Relaxed structures: Pm-3m KMgF3(110) on P42/mnm ZnF2(100)

2 cells of KMgF3(110) on 3 of ZnF2(100), with [1-10] along [01-1]; the film is strained by +2.7% and −2.9% in the plane and +0.2% along its normal. The learned potential PET-MAD placed the film on the substrate, for up to three pairs of terminations. DFT then relaxed up to 6 Å on each side of the interface, with the rest of the substrate held and the rest of the film rigid, and the same atoms of each slab alone.

The interface (90 F, 14 K, 14 Mg and 24 Zn atoms), relaxed in r2SCAN+rVV10:
142
Lattice="3.132 4.683 0 -6.264 4.683 0 0 0 51.84" pbc="T T F"
F -0.003 1.724 6.777
F -3.135 6.407 6.777
F -0.003 6.407 6.777
Zn -1.568 2.306 7.75
Zn -4.7 6.989 7.75
Zn -1.568 6.989 7.75
F -3.133 3.37 8.627
F -0.001 3.37 8.627
F -3.133 8.053 8.627
F -4.697 5.656 9.241
F -1.565 5.656 9.241
F 1.568 5.656 9.241
Zn 0.001 0.006 10.125
Zn -3.131 4.689 10.125
Zn 0.001 4.689 10.125
F -4.696 3.748 11.029
F -1.564 3.747 11.029
F 1.568 3.747 11.029
F 0 1.41 11.563
F -3.132 6.093 11.563
F 0 6.093 11.563
Zn -1.566 2.341 12.47
Zn 1.566 2.341 12.47
Zn -1.566 7.024 12.47
F -3.132 3.265 13.393
F 0 3.265 13.393
F -3.132 7.948 13.393
F -4.698 5.606 13.888
F -1.566 5.606 13.888
F 1.566 5.606 13.888
Zn 0 0 14.811
Zn -3.132 4.683 14.811
Zn 0 4.683 14.811
F -4.698 3.76 15.735
F -1.566 3.759 15.735
F 1.566 3.759 15.735
F 0 1.418 16.229
F -3.132 6.101 16.229
F 0 6.101 16.229
Zn -1.566 2.341 17.153
Zn 1.566 2.341 17.153
Zn -1.566 7.024 17.153
F -3.132 3.265 18.076
F 0 3.265 18.076
F -3.132 7.948 18.076
F -4.698 5.606 18.571
F -1.566 5.606 18.571
F 1.566 5.606 18.571
Zn 0 0 19.494
Zn -3.132 4.683 19.494
Zn 0 4.683 19.494
F -1.569 3.745 20.388
F 1.579 3.73 20.401
F -4.706 3.771 20.401
F -0.006 1.368 20.935
F -3.116 6.107 20.95
F -0.007 6.104 20.907
Zn -1.596 2.334 21.847
Zn -4.683 6.982 21.825
Zn -1.563 7.101 21.844
F 0.027 3.244 22.62
F -3.15 3.403 22.649
F -3.158 7.959 22.892
F 1.529 5.569 23.253
F -1.475 5.74 23.253
F -4.711 5.657 23.373
Zn -0.034 4.612 24.03
Zn -3.081 4.783 24.187
Zn 3.124 4.678 24.287
F -1.571 3.652 24.729
F -4.552 3.872 25.302
F 1.208 3.9 25.36
F -0.405 1.242 25.693
F -2.615 6.004 25.7
F 0.009 6.121 26.783
Mg -1.635 7.245 26.89
Mg 1.616 4.972 27.013
K -1.554 3.743 27.141
K -4.678 6.171 27.119
F -3.178 8.388 27.242
F -3.872 3.76 28.314
F -0.836 1.472 28.443
F 0.716 3.82 28.391
F -2.263 6.076 28.429
Mg -0.003 2.614 29.839
Mg -3.13 4.937 29.803
F -4.695 6.122 29.798
K -0.011 6.128 29.825
K -3.12 8.447 29.836
F -1.578 3.762 29.878
F -0.769 1.431 31.237
F -3.934 3.77 31.204
F 0.794 3.779 31.222
F -2.363 6.111 31.232
K -1.567 3.775 32.635
Mg 1.565 4.946 32.635
K -4.699 6.117 32.635
F -0.001 6.116 32.635
Mg -1.567 7.287 32.635
F -3.133 8.458 32.635
F -0.784 1.434 34.034
F -3.916 3.775 34.034
F 0.782 3.775 34.034
F -2.35 6.117 34.034
Mg -0.001 2.604 35.434
F -1.567 3.775 35.434
Mg -3.133 4.946 35.434
F -4.699 6.117 35.434
K -0.001 6.116 35.434
K -3.133 8.458 35.434
F -0.784 1.434 36.833
F -3.916 3.775 36.833
F 0.782 3.775 36.833
F -2.35 6.117 36.833
K -1.567 3.775 38.232
Mg 1.565 4.946 38.232
K -4.699 6.117 38.232
F -0.001 6.116 38.232
Mg -1.567 7.287 38.232
F -3.133 8.458 38.232
F -0.784 1.434 39.631
F -3.916 3.775 39.631
F 0.782 3.775 39.631
F -2.35 6.117 39.631
Mg 0 2.612 41.049
F -1.576 3.769 41.038
Mg -3.132 4.953 41.049
F -4.708 6.111 41.038
K 0.024 6.143 41.015
K -3.108 8.485 41.015
F 0.832 3.85 42.329
F -2.3 6.191 42.329
F -0.728 1.521 42.564
F -3.86 3.862 42.564
Mg 1.52 4.909 43.772
Mg -1.612 7.25 43.772
F 0.135 6.327 43.905
F -2.997 8.668 43.905
K -1.56 3.932 44.051
K -4.692 6.274 44.051
F 0.743 3.796 45.058
F -2.389 6.138 45.058

The strained slab of Pm-3m KMgF3(110) alone (42 F, 14 K and 14 Mg atoms), relaxed in r2SCAN+rVV10:
70
Lattice="3.132 4.683 0 -6.264 4.683 0 0 0 33.6" pbc="T T F"
F 0.736 3.794 7.188
F -2.393 6.136 7.186
K -1.551 3.94 8.18
K -4.682 6.279 8.175
F 0.135 6.327 8.333
F -2.998 8.668 8.331
Mg 1.524 4.915 8.452
Mg -1.607 7.257 8.452
F -0.72 1.537 9.651
F -3.854 3.881 9.65
F 0.841 3.876 9.915
F -2.29 6.217 9.915
Mg 0.005 2.623 11.176
F -1.569 3.783 11.185
Mg -3.127 4.965 11.176
F -4.7 6.127 11.186
K 0.025 6.151 11.213
K -3.109 8.493 11.213
F -0.789 1.425 12.561
F -3.921 3.767 12.561
F 0.774 3.766 12.627
F -2.357 6.107 12.627
K -1.561 3.787 14
Mg 1.571 4.958 14
K -4.693 6.129 14
F 0.005 6.129 14
Mg -1.561 7.299 14
F -3.127 8.47 14
F -0.778 1.446 15.399
F -3.91 3.787 15.399
F 0.788 3.787 15.399
F -2.344 6.129 15.399
Mg 0.005 2.616 16.799
F -1.561 3.787 16.799
Mg -3.127 4.958 16.799
F -4.693 6.129 16.799
K 0.005 6.129 16.799
K -3.127 8.47 16.799
F -0.778 1.446 18.198
F -3.91 3.787 18.198
F 0.788 3.787 18.198
F -2.344 6.129 18.198
K -1.561 3.787 19.597
Mg 1.571 4.958 19.597
K -4.693 6.129 19.597
F 0.005 6.129 19.597
Mg -1.561 7.299 19.597
F -3.127 8.47 19.597
F -0.778 1.446 20.997
F -3.91 3.787 20.997
F 0.788 3.787 20.997
F -2.344 6.129 20.997
Mg 0.006 2.624 22.415
F -1.57 3.782 22.404
Mg -3.126 4.965 22.415
F -4.702 6.123 22.404
K 0.03 6.155 22.38
K -3.102 8.497 22.38
F 0.838 3.862 23.694
F -2.294 6.204 23.694
F -0.722 1.533 23.929
F -3.854 3.874 23.929
Mg 1.525 4.921 25.137
Mg -1.607 7.262 25.137
F 0.141 6.339 25.27
F -2.991 8.681 25.27
K -1.555 3.944 25.416
K -4.687 6.286 25.416
F 0.749 3.808 26.424
F -2.383 6.15 26.424
